Relaxed surfaces of Ni7Sn (P-6m2)

Miller indices refer to the conventional cell with roughly a = 5.1 Å, c = 4.2 Å. A slab's termination, or an adsorbate's site, needn't be the most stable one. Unless it was free, the lattice is the bulk crystal's, which may come from another functional.

A (10-10) slab (21 Ni and 3 Sn atoms, net moment 11.7 μB), relaxed in r2SCAN with the first 8 atoms held:
24
Lattice="4.1451 0 0 0 5.091 0 0 0 26.0481" pbc="T T F"
Ni 2.073 0 11.549
Sn 2.073 2.546 11.56
Ni 0 1.205 12.334
Ni 0 3.886 12.334
Ni 2.073 1.282 13.77
Ni 2.073 3.809 13.77
Ni 0 0 14.421
Ni 0 2.546 14.499
Sn 2.073 0 6.944
Ni 2.073 2.546 7.378
Ni 0 1.285 7.965
Ni 0 3.806 7.965
Ni 2.073 1.219 9.361
Ni 2.073 3.872 9.361
Ni 0 2.546 10.006
Ni 0 0 10.129
Ni 2.073 2.546 15.942
Sn 2.073 0 16.011
Ni 0 1.348 16.665
Ni 0 3.743 16.665
Ni 2.073 1.311 18.244
Ni 2.073 3.78 18.244
Ni 0 0 18.609
Ni 0 2.546 18.693

A (0001) slab (21 Ni and 3 Sn atoms, net moment 12.4 μB), relaxed in r2SCAN with the first 8 atoms held:
24
Lattice="5.091 0 0 -2.5455 4.409 0 0 0 24.6429" pbc="T T F"
Ni 1.263 0.729 11.285
Ni 3.828 0.729 11.285
Sn 0 2.939 11.285
Ni 2.546 2.95 11.285
Ni 0 0 13.358
Ni 2.546 0.078 13.358
Ni 1.341 2.165 13.358
Ni 3.75 2.165 13.358
Sn 0 2.939 6.803
Ni 1.256 0.725 7.265
Ni 3.835 0.725 7.265
Ni 2.546 2.958 7.265
Ni 0 0 9.222
Ni 2.546 0.05 9.197
Ni 1.316 2.179 9.197
Ni 3.775 2.179 9.197
Ni 1.268 0.732 15.446
Ni 3.823 0.732 15.446
Sn 0 2.939 15.404
Ni 2.546 2.945 15.446
Ni 0 0 17.455
Ni 2.546 0.044 17.492
Ni 1.311 2.183 17.492
Ni 3.78 2.183 17.492

A (11-20) slab (35 Ni and 5 Sn atoms, net moment 19.5 μB), relaxed in r2SCAN:
40
Lattice="4.1451 0 0 0 8.8179 0 0 0 27.0263" pbc="T T F"
Ni 0 2.259 7.423
Ni 2.073 3.532 7.431
Sn 2.073 6.015 8.146
Ni 2.073 1.392 8.405
Ni 0 4.429 8.522
Ni 0 0.135 8.643
Ni 0 2.299 9.699
Ni 2.073 3.758 9.743
Ni 0 6.622 9.727
Ni 2.073 8.025 9.658
Ni 2.073 5.872 10.896
Sn 2.073 1.435 10.954
Ni 0 4.423 11.02
Ni 0 8.702 11.032
Ni 2.073 3.657 12.221
Ni 0 6.626 12.178
Ni 0 2.22 12.309
Ni 2.073 8.059 12.257
Ni 2.073 1.44 13.513
Ni 0 4.307 13.513
Sn 2.073 5.843 13.513
Ni 0 8.789 13.513
Ni 0 2.22 14.718
Ni 2.073 3.657 14.805
Ni 0 6.626 14.848
Ni 2.073 8.059 14.769
Ni 0 4.423 16.006
Ni 0 8.702 15.994
Sn 2.073 1.435 16.072
Ni 2.073 5.872 16.13
Ni 0 2.299 17.328
Ni 2.073 3.758 17.283
Ni 0 6.622 17.299
Ni 2.073 8.025 17.368
Ni 0 0.135 18.383
Ni 0 4.429 18.505
Ni 2.073 1.392 18.621
Sn 2.073 6.015 18.88
Ni 0 2.259 19.603
Ni 2.073 3.532 19.596

A (30-31) slab (56 Ni and 8 Sn atoms, net moment 32.2 μB), relaxed in r2SCAN with the first 24 atoms held:
64
Lattice="5.091 0 0 2.5455 13.1939 0 0 0 24.6841" pbc="T T F"
Ni 2.546 0.026 10.539
Ni 0 0 10.613
Ni 1.263 2.197 10.618
Ni 3.828 2.197 10.618
Ni 3.75 8.537 11.343
Ni 6.432 8.537 11.343
Sn 5.091 10.749 11.306
Ni 2.546 10.753 11.296
Ni 2.546 3.933 11.924
Ni 5.091 3.907 11.998
Ni 1.263 6.104 12.003
Ni 3.828 6.104 12.003
Sn 2.546 1.462 12.691
Ni 5.091 1.466 12.681
Ni 3.75 12.444 12.728
Ni 6.432 12.444 12.728
Ni 2.546 7.84 13.31
Ni 5.091 7.814 13.383
Ni 3.828 10.011 13.389
Ni 6.354 10.011 13.389
Ni 1.205 3.157 14.113
Ni 3.886 3.157 14.113
Sn 2.546 5.369 14.076
Ni 5.091 5.373 14.066
Sn 2.546 12.306 6.941
Ni 3.791 10.002 7.341
Ni 6.391 10.002 7.341
Ni 5.091 12.111 7.372
Ni 5.091 5.492 7.87
Ni 3.76 7.595 7.88
Ni 6.422 7.595 7.88
Ni 2.546 5.428 8.001
Sn 5.091 2.955 8.196
Ni 1.294 0.724 8.594
Ni 3.797 0.724 8.594
Ni 2.546 2.888 8.655
Ni 5.091 9.295 9.184
Ni 3.759 11.509 9.248
Ni 6.423 11.509 9.248
Ni 2.546 9.274 9.29
Ni 2.546 6.829 9.931
Sn 5.091 6.846 9.941
Ni 1.305 4.566 9.952
Ni 3.787 4.566 9.952
Ni 5.091 11.747 14.705
Ni 2.546 11.805 14.713
Ni 1.245 0.742 14.817
Ni 3.846 0.742 14.817
Ni 3.891 7.081 15.416
Ni 6.291 7.081 15.416
Ni 5.091 9.31 15.423
Sn 2.546 9.317 15.477
Ni 2.546 2.477 16.031
Ni 5.091 2.475 16.092
Ni 1.243 4.583 16.191
Ni 3.848 4.583 16.191
Ni 2.546 0.012 16.692
Ni 3.9 11.064 16.74
Ni 6.282 11.064 16.74
Sn 5.091 0.065 17.148
Ni 5.091 6.346 17.336
Ni 2.546 6.403 17.269
Ni 3.88 8.447 17.441
Ni 6.302 8.447 17.441
